Relaxed structures from a DFT study of Ag on Au's site at the top of the slip by 1/6[11-2] on (111) in Au (Fm-3m)

They can include metastable forms and reference structures, such as a clean host or a free molecule. Learned potentials proposed many of the starting structures, and made any amorphous part.

A guest at one site (AgAu107), relaxed in r2SCAN with the slip held:
108
Lattice="8.7494 -5.0515 0 0 10.1029 0 0.802 0.4631 21.5242" pbc="T T T"
Au 5.835 -1.685 1.138
Au 8.75 -1.684 1.141
Au 1.458 0.842 1.143
Au 4.375 0.842 1.141
Au 7.291 0.842 1.141
Au 2.916 3.368 1.141
Au 5.831 3.366 1.138
Au 8.749 3.368 1.141
Au 1.458 5.896 1.138
Au 4.375 5.893 1.141
Au 7.292 5.893 1.141
Au 2.917 8.419 1.141
Au 8.751 -3.369 3.525
Au 4.378 -0.844 3.518
Au 7.293 -0.843 3.523
Au 2.915 1.683 3.524
Au 5.831 1.683 3.523
Au 8.75 1.686 3.523
Au 1.458 4.214 3.518
Au 4.373 4.208 3.523
Au 7.288 4.208 3.519
Au 2.917 6.738 3.523
Au 5.835 6.735 3.523
Au 1.458 9.263 3.525
Au 7.299 -2.529 5.908
Au 2.914 0.002 5.911
Au 5.835 -0.005 5.902
Au 8.752 0.002 5.904
Au 1.459 2.522 5.911
Au 4.368 2.522 5.907
Au 7.286 2.525 5.902
Au 5.83 5.048 5.902
Au 2.913 5.056 5.902
Au 8.753 5.053 5.914
Au 1.459 7.585 5.908
Au 4.378 7.578 5.904
Au 5.835 -1.684 8.293
Au 8.755 -1.689 8.297
Ag 1.454 0.839 8.307
Au 4.372 0.839 8.289
Au 7.292 0.841 8.292
Au 2.912 3.367 8.289
Au 5.833 3.367 8.291
Au 8.752 3.367 8.288
Au 1.459 5.895 8.293
Au 4.374 5.895 8.292
Au 7.292 5.896 8.288
Au 2.915 8.427 8.297
Au 6.637 -2.905 10.745
Au 5.176 -0.38 10.745
Au 8.088 -0.374 10.747
Au 3.7 2.136 10.733
Au 6.632 2.151 10.743
Au 2.259 4.672 10.745
Au 5.179 4.668 10.743
Au 8.112 4.683 10.73
Au 0.803 7.2 10.745
Au 3.72 7.192 10.747
Au 2.267 -0.386 10.753
Au 0.799 2.156 10.753
Au 5.176 -2.063 13.135
Au 8.087 -2.059 13.145
Au 0.803 0.464 13.136
Au 3.72 0.464 13.138
Au 6.634 0.466 13.135
Au 2.262 2.989 13.138
Au 5.175 2.988 13.127
Au 8.093 2.992 13.13
Au 0.801 5.514 13.135
Au 3.721 5.512 13.135
Au 6.638 5.513 13.13
Au 2.26 8.033 13.145
Au 8.092 -3.747 15.518
Au 3.719 -1.221 15.519
Au 6.632 -1.219 15.521
Au 2.26 1.305 15.518
Au 5.178 1.308 15.518
Au 8.093 1.306 15.517
Au 0.802 3.831 15.519
Au 3.721 3.83 15.518
Au 6.635 3.83 15.514
Au 2.261 6.353 15.521
Au 5.178 6.356 15.517
Au 0.801 8.882 15.518
Au 6.635 -2.905 17.9
Au 2.26 -0.379 17.899
Au 5.176 -0.378 17.901
Au 8.093 -0.378 17.9
Au 0.802 2.147 17.899
Au 3.718 2.147 17.899
Au 6.635 2.148 17.9
Au 2.26 4.671 17.901
Au 5.178 4.672 17.9
Au 8.094 4.673 17.898
Au 0.802 7.198 17.9
Au 3.719 7.198 17.9
Au 5.177 -2.062 20.282
Au 8.094 -2.064 20.282
Au 0.802 0.463 20.283
Au 3.718 0.464 20.283
Au 6.635 0.463 20.282
Au 2.26 2.988 20.283
Au 5.176 2.988 20.281
Au 8.093 2.989 20.282
Au 0.802 5.515 20.282
Au 3.719 5.515 20.282
Au 6.635 5.514 20.282
Au 2.26 8.041 20.282

A guest at one site (AgAu107), relaxed in r2SCAN with the slip held:
108
Lattice="8.7494 -5.0515 0 0 10.1029 0 0.802 0.4631 21.5242" pbc="T T T"
Au 5.833 -1.683 1.142
Au 8.751 -1.684 1.142
Au 1.456 0.84 1.138
Au 4.375 0.843 1.142
Au 7.294 0.84 1.138
Au 2.917 3.367 1.142
Au 5.832 3.367 1.141
Au 8.748 3.367 1.142
Au 1.459 5.893 1.142
Au 4.375 5.897 1.138
Au 7.29 5.893 1.142
Au 2.917 8.42 1.142
Au 8.749 -3.37 3.523
Au 4.375 -0.836 3.526
Au 7.293 -0.841 3.523
Au 2.919 1.686 3.528
Au 5.83 1.685 3.527
Au 8.75 1.682 3.523
Au 1.463 4.207 3.526
Au 4.375 4.206 3.527
Au 7.286 4.207 3.525
Au 2.918 6.737 3.523
Au 5.831 6.737 3.523
Au 1.456 9.262 3.523
Au 7.291 -2.526 5.903
Au 2.92 0.006 5.903
Au 5.829 0.006 5.904
Au 8.749 0 5.903
Au 1.465 2.526 5.903
Ag 4.377 2.527 5.907
Au 7.285 2.525 5.903
Au 2.92 5.045 5.904
Au 5.829 5.046 5.903
Au 8.749 5.051 5.903
Au 1.458 7.577 5.903
Au 4.374 7.577 5.903
Au 5.831 -1.685 8.292
Au 8.749 -1.682 8.291
Au 1.463 0.844 8.289
Au 4.372 0.844 8.288
Au 7.285 0.845 8.29
Au 2.917 3.364 8.288
Au 5.834 3.368 8.288
Au 8.752 3.369 8.291
Au 1.457 5.893 8.292
Au 4.374 5.887 8.29
Au 7.294 5.895 8.291
Au 2.918 8.417 8.291
Au 6.636 -2.905 10.745
Au 2.261 -0.379 10.745
Au 5.178 -0.381 10.749
Au 8.093 -0.378 10.744
Au 0.802 2.148 10.745
Au 3.718 2.147 10.744
Au 6.634 2.146 10.746
Au 2.259 4.675 10.749
Au 5.175 4.672 10.746
Au 8.093 4.673 10.745
Au 0.802 7.199 10.745
Au 3.719 7.198 10.744
Au 5.177 -2.064 13.137
Au 8.093 -2.062 13.136
Au 0.802 0.463 13.136
Au 3.719 0.463 13.136
Au 6.635 0.463 13.137
Au 2.261 2.989 13.136
Au 5.177 2.989 13.135
Au 8.093 2.989 13.136
Au 0.801 5.515 13.137
Au 3.718 5.515 13.137
Au 6.636 5.514 13.136
Au 2.26 8.04 13.136
Au 8.094 -3.747 15.518
Au 3.719 -1.221 15.518
Au 6.635 -1.221 15.519
Au 2.261 1.305 15.518
Au 5.177 1.306 15.518
Au 8.093 1.305 15.519
Au 0.802 3.831 15.518
Au 3.719 3.83 15.518
Au 6.635 3.831 15.518
Au 2.26 6.357 15.519
Au 5.177 6.356 15.519
Au 0.802 8.883 15.518
Au 6.635 -2.904 17.9
Au 2.26 -0.379 17.9
Au 5.177 -0.378 17.9
Au 8.094 -0.379 17.9
Au 0.802 2.146 17.9
Au 3.719 2.147 17.901
Au 6.634 2.147 17.901
Au 2.261 4.672 17.9
Au 5.177 4.672 17.901
Au 8.093 4.672 17.9
Au 0.802 7.198 17.9
Au 3.719 7.199 17.9
Au 5.177 -2.061 20.281
Au 8.093 -2.063 20.283
Au 0.801 0.462 20.281
Au 3.718 0.463 20.283
Au 6.635 0.463 20.283
Au 2.26 2.988 20.283
Au 5.177 2.989 20.284
Au 8.093 2.989 20.283
Au 0.803 5.514 20.281
Au 3.719 5.515 20.283
Au 6.635 5.515 20.283
Au 2.26 8.04 20.283

A guest at one site (AgAu107), relaxed in r2SCAN with the slip held:
108
Lattice="8.7494 -5.0515 0 0 10.1029 0 0.802 0.4631 21.5242" pbc="T T T"
Au 5.835 -1.683 1.141
Au 8.754 -1.687 1.144
Au 1.461 0.843 1.145
Au 4.372 0.843 1.145
Au 7.292 0.84 1.141
Au 2.916 3.365 1.145
Au 5.828 3.365 1.144
Au 8.747 3.368 1.141
Au 1.46 5.895 1.141
Au 4.373 5.895 1.141
Au 7.29 5.891 1.141
Au 2.916 8.425 1.144
Au 8.756 -3.367 3.521
Au 4.371 -0.836 3.521
Au 7.291 -0.842 3.521
Ag 2.916 1.684 3.522
Au 5.826 1.684 3.522
Au 8.749 1.684 3.521
Au 1.462 4.204 3.521
Au 4.371 4.204 3.522
Au 7.291 4.21 3.521
Au 2.916 6.735 3.521
Au 5.833 6.735 3.521
Au 1.462 9.267 3.521
Au 7.291 -2.524 5.902
Au 2.917 0.003 5.898
Au 5.828 0.003 5.899
Au 8.747 -0.001 5.902
Au 1.461 2.524 5.898
Au 4.372 2.524 5.898
Au 7.292 2.528 5.902
Au 2.916 5.046 5.899
Au 5.835 5.051 5.902
Au 8.754 5.054 5.899
Au 1.46 7.576 5.902
Au 4.373 7.575 5.902
Au 5.832 -1.683 8.291
Au 8.746 -1.682 8.296
Au 1.459 0.843 8.292
Au 4.374 0.843 8.291
Au 7.29 0.842 8.291
Au 2.917 3.367 8.291
Au 5.837 3.37 8.295
Au 8.751 3.368 8.291
Au 1.458 5.892 8.291
Au 4.374 5.892 8.291
Au 7.292 5.894 8.291
Au 2.916 8.415 8.296
Au 6.635 -2.904 10.746
Au 2.26 -0.379 10.746
Au 5.176 -0.379 10.746
Au 8.092 -0.378 10.748
Au 0.802 2.147 10.746
Au 3.719 2.147 10.745
Au 6.635 2.147 10.747
Au 2.26 4.672 10.746
Au 5.177 4.673 10.747
Au 8.093 4.673 10.746
Au 0.802 7.198 10.746
Au 3.719 7.197 10.748
Au 5.177 -2.063 13.137
Au 8.093 -2.062 13.136
Au 0.802 0.463 13.136
Au 3.718 0.464 13.136
Au 6.634 0.463 13.137
Au 2.261 2.988 13.136
Au 5.176 2.989 13.136
Au 8.093 2.989 13.137
Au 0.802 5.515 13.137
Au 3.718 5.514 13.137
Au 6.635 5.514 13.137
Au 2.26 8.04 13.136
Au 8.093 -3.747 15.518
Au 3.718 -1.22 15.518
Au 6.635 -1.221 15.519
Au 2.261 1.305 15.519
Au 5.176 1.305 15.519
Au 8.093 1.305 15.519
Au 0.803 3.83 15.518
Au 3.718 3.83 15.519
Au 6.634 3.83 15.518
Au 2.261 6.357 15.519
Au 5.177 6.357 15.519
Au 0.802 8.882 15.518
Au 6.635 -2.905 17.901
Au 2.26 -0.379 17.901
Au 5.177 -0.379 17.901
Au 8.095 -0.38 17.9
Au 0.802 2.147 17.901
Au 3.718 2.147 17.902
Au 6.635 2.147 17.901
Au 2.261 4.673 17.901
Au 5.177 4.673 17.901
Au 8.092 4.672 17.899
Au 0.802 7.198 17.901
Au 3.718 7.2 17.9
Au 5.177 -2.061 20.284
Au 8.094 -2.063 20.284
Au 0.799 0.461 20.28
Au 3.718 0.464 20.283
Au 6.638 0.461 20.28
Au 2.261 2.988 20.283
Au 5.176 2.988 20.283
Au 8.092 2.988 20.284
Au 0.803 5.514 20.284
Au 3.718 5.518 20.28
Au 6.634 5.514 20.284
Au 2.26 8.042 20.284

A guest at one site (AgAu107), relaxed in r2SCAN with the slip held:
108
Lattice="8.7494 -5.0515 0 0 10.1029 0 0.802 0.4631 21.5242" pbc="T T T"
Au 5.833 -1.684 1.14
Au 8.753 -1.69 1.14
Ag 1.458 0.842 1.14
Au 4.368 0.842 1.14
Au 7.291 0.842 1.14
Au 2.913 3.362 1.14
Au 5.833 3.368 1.14
Au 8.753 3.373 1.14
Au 1.458 5.893 1.14
Au 4.375 5.893 1.14
Au 7.298 5.893 1.14
Au 2.913 8.425 1.14
Au 8.752 -3.369 3.517
Au 4.37 -0.839 3.517
Au 7.289 -0.842 3.52
Au 2.914 1.682 3.516
Au 5.834 1.686 3.52
Au 8.751 1.682 3.52
Au 1.458 4.204 3.517
Au 4.377 4.209 3.52
Au 7.296 4.212 3.518
Au 2.915 6.734 3.52
Au 5.832 6.737 3.52
Au 1.458 9.264 3.517
Au 7.288 -2.524 5.906
Au 2.916 0 5.902
Au 5.832 0 5.901
Au 8.749 -0.001 5.901
Au 1.458 2.525 5.902
Au 4.378 2.527 5.906
Au 7.292 2.526 5.901
Au 2.916 5.05 5.901
Au 5.834 5.052 5.901
Au 8.75 5.052 5.902
Au 1.458 7.574 5.906
Au 4.374 7.578 5.901
Au 5.831 -1.683 8.294
Au 8.749 -1.684 8.292
Au 1.458 0.842 8.291
Au 4.375 0.842 8.292
Au 7.291 0.842 8.293
Au 2.917 3.367 8.292
Au 5.835 3.369 8.294
Au 8.75 3.367 8.292
Au 1.458 5.892 8.294
Au 4.375 5.893 8.293
Au 7.291 5.894 8.292
Au 2.916 8.419 8.292
Au 6.635 -2.904 10.747
Au 2.26 -0.378 10.746
Au 5.176 -0.379 10.747
Au 8.093 -0.379 10.747
Au 0.803 2.146 10.746
Au 3.718 2.147 10.746
Au 6.635 2.147 10.747
Au 2.26 4.672 10.747
Au 5.177 4.673 10.747
Au 8.094 4.673 10.746
Au 0.802 7.198 10.747
Au 3.718 7.198 10.747
Au 5.177 -2.062 13.137
Au 8.094 -2.063 13.136
Au 0.802 0.463 13.137
Au 3.718 0.463 13.137
Au 6.635 0.463 13.137
Au 2.26 2.988 13.137
Au 5.176 2.989 13.137
Au 8.093 2.989 13.137
Au 0.802 5.515 13.137
Au 3.718 5.515 13.137
Au 6.635 5.514 13.137
Au 2.26 8.041 13.136
Au 8.093 -3.747 15.519
Au 3.719 -1.221 15.519
Au 6.636 -1.222 15.518
Au 2.26 1.305 15.52
Au 5.177 1.305 15.519
Au 8.093 1.305 15.519
Au 0.802 3.831 15.519
Au 3.718 3.831 15.519
Au 6.633 3.83 15.518
Au 2.26 6.358 15.518
Au 5.177 6.356 15.519
Au 0.802 8.882 15.519
Au 6.636 -2.905 17.902
Au 2.26 -0.378 17.902
Au 5.18 -0.381 17.898
Au 8.094 -0.379 17.902
Au 0.803 2.146 17.902
Au 3.718 2.146 17.902
Au 6.634 2.146 17.902
Au 2.26 4.676 17.898
Au 5.176 4.672 17.902
Au 8.09 4.671 17.898
Au 0.802 7.2 17.902
Au 3.718 7.2 17.902
Au 5.179 -2.062 20.283
Au 8.098 -2.066 20.286
Au 0.804 0.464 20.287
Au 3.716 0.464 20.287
Au 6.636 0.461 20.284
Au 2.26 2.986 20.287
Au 5.172 2.986 20.286
Au 8.091 2.989 20.283
Au 0.804 5.516 20.283
Au 3.717 5.516 20.284
Au 6.634 5.512 20.283
Au 2.26 8.046 20.286

A guest at one site (AgAu107), relaxed in r2SCAN with the slip held:
108
Lattice="8.7494 -5.0515 0 0 10.1029 0 0.802 0.4631 21.5242" pbc="T T T"
Au 5.831 -1.684 1.139
Au 8.749 -1.69 1.136
Au 1.456 0.841 1.134
Au 4.375 0.844 1.138
Au 7.293 0.84 1.138
Au 2.919 3.367 1.138
Au 5.838 3.37 1.136
Au 8.749 3.37 1.135
Au 1.457 5.892 1.139
Au 4.374 5.896 1.138
Au 7.294 5.892 1.135
Au 2.911 8.422 1.136
Au 8.749 -3.368 3.52
Au 4.374 -0.841 3.519
Au 7.291 -0.843 3.519
Au 2.919 1.685 3.524
Au 5.834 1.684 3.519
Au 8.75 1.68 3.524
Au 1.458 4.208 3.519
Au 4.376 4.21 3.519
Au 7.292 4.21 3.52
Au 2.915 6.736 3.519
Au 5.83 6.737 3.524
Au 1.458 9.261 3.52
Au 7.291 -2.526 5.903
Au 2.916 0 5.903
Au 5.833 0 5.903
Au 8.75 -0.002 5.904
Au 1.458 2.525 5.903
Au 4.376 2.527 5.904
Au 7.291 2.526 5.902
Au 2.917 5.052 5.903
Au 5.833 5.052 5.902
Au 8.749 5.051 5.902
Au 1.458 7.577 5.903
Au 4.373 7.578 5.904
Au 5.833 -1.684 8.293
Au 8.749 -1.684 8.293
Au 1.458 0.842 8.292
Au 4.375 0.842 8.293
Au 7.292 0.842 8.293
Au 2.917 3.368 8.293
Au 5.833 3.368 8.293
Au 8.749 3.368 8.292
Au 1.458 5.893 8.293
Au 4.375 5.894 8.293
Au 7.292 5.893 8.292
Au 2.916 8.419 8.293
Au 6.635 -2.905 10.747
Au 2.26 -0.378 10.748
Au 5.177 -0.379 10.747
Au 8.094 -0.379 10.747
Au 0.802 2.146 10.748
Au 3.718 2.147 10.747
Au 6.635 2.147 10.747
Au 2.26 4.673 10.747
Au 5.177 4.672 10.747
Au 8.093 4.673 10.748
Au 0.802 7.199 10.747
Au 3.719 7.199 10.747
Au 5.178 -2.064 13.136
Au 8.093 -2.063 13.137
Au 0.802 0.463 13.138
Au 3.719 0.463 13.137
Au 6.635 0.463 13.137
Au 2.26 2.989 13.137
Au 5.175 2.988 13.136
Au 8.093 2.989 13.137
Au 0.802 5.516 13.136
Au 3.718 5.514 13.137
Au 6.635 5.514 13.137
Au 2.261 8.04 13.137
Au 8.094 -3.747 15.52
Au 3.721 -1.223 15.516
Au 6.636 -1.221 15.52
Au 2.259 1.304 15.52
Au 5.176 1.304 15.521
Au 8.093 1.306 15.521
Au 0.802 3.834 15.516
Au 3.717 3.83 15.521
Au 6.632 3.829 15.516
Au 2.26 6.358 15.52
Au 5.178 6.356 15.521
Au 0.802 8.883 15.52
Au 6.64 -2.908 17.904
Au 2.258 -0.377 17.905
Au 5.177 -0.381 17.902
Au 8.095 -0.377 17.901
Au 0.802 2.144 17.905
Au 3.714 2.144 17.904
Au 6.633 2.147 17.902
Au 2.259 4.674 17.902
Au 5.176 4.671 17.902
Au 8.096 4.674 17.905
Au 0.802 7.204 17.904
Au 3.721 7.199 17.901
Au 5.177 -2.063 20.282
Au 8.097 -2.069 20.282
Ag 0.802 0.463 20.282
Au 3.712 0.463 20.282
Au 6.635 0.463 20.282
Au 2.257 2.983 20.282
Au 5.177 2.989 20.282
Au 8.096 2.994 20.282
Au 0.802 5.515 20.282
Au 3.719 5.514 20.282
Au 6.641 5.515 20.282
Au 2.257 8.046 20.282
